Relaxed point defects in Sc3CoIn2 (P4/mmm)

Each is one defect in a periodic cell, named by the atoms that it adds and removes. Nearby atoms may have rearranged, and its site needn't be the most stable one. Unless it was free, the lattice is the bulk crystal's, which may come from another functional.

One Sc vacancy (Co16In32Sc47, net moment 4 μB), relaxed in r2SCAN:
95
Lattice="6.5831 6.5831 0 13.1662 0 0 13.1662 13.1662 -22.3383" pbc="T T T"
Co 18.101 14.815 -22.327
Co 21.398 14.815 -22.327
Co 24.684 18.101 -22.327
Co 27.981 18.101 -22.327
Sc 13.166 13.166 -20.859
Sc 19.749 13.166 -20.857
Sc 16.431 13.166 -20.823
Sc 23.067 13.166 -20.823
Sc 26.332 16.431 -20.823
Sc 16.458 16.458 -20.828
Sc 19.749 16.484 -20.823
Sc 23.041 16.458 -20.828
In 18.118 11.535 -18.785
In 21.38 11.535 -18.785
In 18.118 14.797 -18.785
In 21.38 14.797 -18.785
In 11.575 11.575 -18.735
In 14.758 11.575 -18.735
In 14.758 14.758 -18.735
In 24.741 14.758 -18.735
Sc 13.166 9.909 -16.751
Sc 16.424 13.166 -16.751
Sc 23.075 13.166 -16.751
Sc 26.332 16.424 -16.751
Sc 16.458 16.458 -16.756
Sc 23.041 16.458 -16.756
Sc 19.749 13.166 -16.747
In 11.569 11.569 -14.769
In 14.764 11.569 -14.769
In 14.764 14.764 -14.769
In 24.735 14.764 -14.769
In 18.113 11.53 -14.719
In 21.386 11.53 -14.719
In 18.113 14.803 -14.719
In 21.386 14.803 -14.719
Sc 19.749 9.848 -12.683
Sc 9.875 9.875 -12.672
Sc 13.166 9.902 -12.683
Sc 16.458 9.875 -12.672
Sc 13.166 13.166 -12.655
Sc 16.431 13.166 -12.683
Sc 19.749 13.166 -12.658
Sc 23.068 13.166 -12.683
Co 8.236 8.236 -11.172
Co 11.517 8.232 -11.186
Co 14.815 8.232 -11.186
Co 18.096 8.236 -11.172
Co 11.513 11.513 -11.172
Co 14.819 11.513 -11.172
Co 18.101 11.517 -11.186
Co 21.398 11.517 -11.186
Sc 6.583 6.583 -9.682
Sc 9.878 6.583 -9.691
Sc 13.166 6.583 -9.686
Sc 16.455 6.583 -9.691
Sc 9.875 9.875 -9.685
Sc 13.166 9.872 -9.691
Sc 16.458 9.875 -9.685
Sc 19.749 9.878 -9.691
In 4.937 4.937 -7.632
In 8.229 4.937 -7.632
In 11.521 4.938 -7.628
In 14.812 4.938 -7.628
In 8.229 8.229 -7.632
In 11.521 8.229 -7.628
In 14.812 8.229 -7.628
In 18.104 8.229 -7.632
Sc 6.583 3.294 -5.588
Sc 6.583 6.583 -5.59
Sc 9.872 6.583 -5.588
Sc 13.166 6.583 -5.589
Sc 16.46 6.583 -5.588
Sc 9.875 9.875 -5.588
Sc 16.458 9.875 -5.588
Sc 19.749 9.872 -5.588
In 4.936 4.936 -3.54
In 8.23 4.936 -3.54
In 11.519 4.936 -3.542
In 14.813 4.936 -3.542
In 8.23 8.23 -3.54
In 11.519 8.23 -3.542
In 14.813 8.23 -3.542
In 18.103 8.23 -3.54
Sc 3.292 3.292 -1.48
Sc 6.583 3.289 -1.479
Sc 9.875 3.292 -1.48
Sc 13.166 3.294 -1.479
Sc 6.583 6.583 -1.494
Sc 9.877 6.583 -1.479
Sc 13.166 6.583 -1.492
Sc 16.455 6.583 -1.479
Co 1.653 1.653 0.001
Co 11.513 1.653 0.001
Co 4.93 4.93 0.001
Co 8.236 4.93 0.001
